Relaxed surfaces of Y3AlN2 (P63/mmc)

Miller indices refer to the conventional cell with roughly a = 3.5 Å, c = 21.0 Å. A slab's termination, or an adsorbate's site, needn't be the most stable one. Unless it was free, the lattice is the bulk crystal's, which may come from another functional.

A (10-10) slab (8 Al, 16 N and 24 Y atoms), relaxed in r2SCAN with the first 24 atoms held:
48
Lattice="3.4818 0 0 0 21.0402 0 0 0 30.3767" pbc="T T F"
N 1.741 1.45 12.676
N 1.741 9.07 12.676
Y 1.741 13.264 12.676
Y 1.741 18.296 12.676
Y 0 0 13.681
Al 0 5.26 13.681
Y 0 10.52 13.681
Al 0 15.78 13.681
Y 1.741 2.744 14.686
Y 1.741 7.776 14.686
N 1.741 11.97 14.686
N 1.741 19.59 14.686
N 0 1.45 15.691
N 0 9.07 15.691
Y 0 13.264 15.691
Y 0 18.296 15.691
Y 1.741 0 16.696
Al 1.741 5.26 16.696
Y 1.741 10.52 16.696
Al 1.741 15.78 16.696
Y 0 2.744 17.701
Y 0 7.776 17.701
N 0 11.97 17.701
N 0 19.59 17.701
Y 1.741 2.662 8.741
Y 1.741 7.858 8.741
Al 0 5.26 8.754
N 0 1.47 9.742
N 0 9.05 9.742
Y 1.741 0.031 10.795
Al 1.741 5.26 10.835
Y 1.741 10.489 10.795
Y 0 2.811 11.667
Y 0 7.709 11.667
N 0 11.899 11.783
N 0 19.661 11.783
N 1.741 1.379 18.593
N 1.741 9.141 18.593
Y 1.741 13.331 18.71
Y 1.741 18.229 18.71
Al 0 15.78 19.542
Y 0 10.551 19.582
Y 0 21.009 19.582
N 1.741 11.99 20.635
N 1.741 19.57 20.635
Y 0 13.182 21.636
Al 1.741 15.78 21.623
Y 0 18.378 21.636

A (20-21) slab (14 Al, 28 N and 42 Y atoms), relaxed in r2SCAN with the first 49 atoms held:
84
Lattice="3.4818 0 0 1.7409 42.1883 0 0 0 29.9077" pbc="T T F"
Y 3.482 7.469 11.84
N 3.482 11.652 12.14
Y 3.482 39.092 12.091
Al 1.741 26.017 12.161
N 1.741 1.087 12.39
Y 1.741 31.264 12.537
N 3.482 19.253 12.684
N 1.741 8.687 12.935
Al 1.741 36.511 12.913
Y 3.482 23.436 12.984
Y 1.741 12.871 13.235
Y 3.482 28.455 13.344
Y 1.741 41.757 13.289
Y 1.741 17.89 13.594
N 3.482 32.639 13.644
Al 3.482 4.816 13.665
N 1.741 22.074 13.894
Y 3.482 10.062 14.041
N 3.482 40.239 14.188
Al 3.482 15.309 14.417
N 1.741 29.674 14.439
Y 1.741 2.234 14.488
Y 1.741 33.858 14.739
Y 1.741 7.253 14.848
Y 3.482 20.555 14.793
N 1.741 11.437 15.147
Y 1.741 38.876 15.098
Al 3.482 25.802 15.169
N 3.482 0.872 15.398
Y 3.482 31.049 15.545
N 1.741 19.037 15.692
N 3.482 8.472 15.943
Al 3.482 36.295 15.921
Y 1.741 23.221 15.992
Y 3.482 12.656 16.242
Y 3.482 41.542 16.297
Y 1.741 28.24 16.351
Y 3.482 17.674 16.602
Al 1.741 4.6 16.673
N 1.741 32.423 16.651
N 3.482 21.858 16.902
Y 1.741 9.847 17.049
N 1.741 40.023 17.196
Al 1.741 15.093 17.425
N 3.482 29.458 17.446
Y 3.482 2.019 17.496
Y 3.482 33.642 17.746
Y 1.741 20.34 17.801
Y 3.482 7.038 17.855
Y 1.741 2.588 8.578
Y 1.741 7.766 8.94
Al 3.482 5.159 9.006
N 3.482 1.323 9.463
N 3.482 8.897 9.987
Y 1.741 23.527 10.042
Al 3.482 26.133 10.038
Y 1.741 28.708 10.4
Y 3.482 41.986 10.41
N 3.482 22.261 10.962
Al 1.741 5.021 11.075
Y 1.741 10.296 11.13
N 1.741 40.52 11.289
Y 3.482 2.498 11.492
N 3.482 29.871 11.481
Y 1.741 20.739 11.873
Y 3.482 38.635 18.089
N 3.482 11.161 18.167
N 1.741 0.594 18.299
Al 1.741 36.11 18.333
Y 1.741 30.817 18.466
N 3.482 18.821 18.661
N 1.741 8.34 18.891
Y 1.741 12.461 19.156
Y 1.741 41.322 19.182
Y 1.741 17.516 19.581
N 3.482 32.202 19.597
Y 3.482 9.633 19.923
Al 3.482 14.93 19.928
N 3.482 39.791 20.119
Al 3.482 35.961 20.405
Y 1.741 33.35 20.632
Y 1.741 38.514 20.987
N 1.741 11.126 21.142
Y 3.482 12.198 22.044

A (10-11) slab (8 Al, 16 N and 24 Y atoms), relaxed in r2SCAN with the first 27 atoms held:
48
Lattice="3.4818 0 0 1.7409 21.2552 0 0 0 30.3648" pbc="T T F"
Y 3.482 7.127 11.987
N 1.741 0.723 12.084
Al 1.741 15.193 12.127
N 3.482 11.279 12.582
Y 1.741 20.4 12.873
N 1.741 8.265 13.165
Al 3.482 4.351 13.62
N 3.482 18.822 13.663
Y 1.741 12.417 13.76
Y 1.741 1.718 14.258
Y 3.482 9.558 14.366
Y 1.741 17.398 14.474
Y 1.741 6.699 14.972
N 3.482 0.295 15.069
Al 3.482 14.765 15.112
N 1.741 10.851 15.567
Y 3.482 19.972 15.858
N 3.482 7.837 16.15
Al 1.741 3.924 16.605
N 1.741 18.394 16.648
Y 3.482 11.989 16.745
Y 3.482 1.291 17.243
Y 1.741 9.13 17.351
Y 3.482 16.97 17.459
Y 3.482 6.271 17.956
Al 1.741 14.337 18.097
N 3.482 21.122 18.054
Y 1.741 2.536 8.382
Al 3.482 5.065 8.933
Y 1.741 7.652 9.116
N 3.482 1.207 9.179
Y 3.482 20.893 10.004
N 3.482 8.689 10.241
N 1.741 19.351 10.758
Al 1.741 4.76 10.982
Y 3.482 2.216 11.296
Y 3.482 17.904 11.417
Y 1.741 10.04 11.477
N 3.482 10.365 18.567
Y 1.741 19.583 18.754
N 1.741 7.5 19.084
Y 1.741 11.591 19.64
N 3.482 17.967 19.568
Y 3.482 8.711 20.203
Y 1.741 16.649 20.408
Al 3.482 14.033 20.531
N 1.741 10.122 21.529
Y 3.482 11.111 22.511

A (0001) slab (2 Al, 4 N and 6 Y atoms), relaxed in r2SCAN with the first 5 atoms held:
12
Lattice="3.4818 0 0 -1.7409 3.0153 0 0 0 33.8244" pbc="T T F"
Y 0 0 12.91
N 0 2.01 14.36
Y 1.741 1.005 15.654
Al 0 0 18.17
Y 1.741 1.005 20.686
Al 0 0 7.736
Y 0 2.01 10.164
N 1.741 1.005 11.484
N 0 2.01 21.955
Y 0 0 23.427
N 1.741 1.005 24.856
Y 0 2.01 26.168
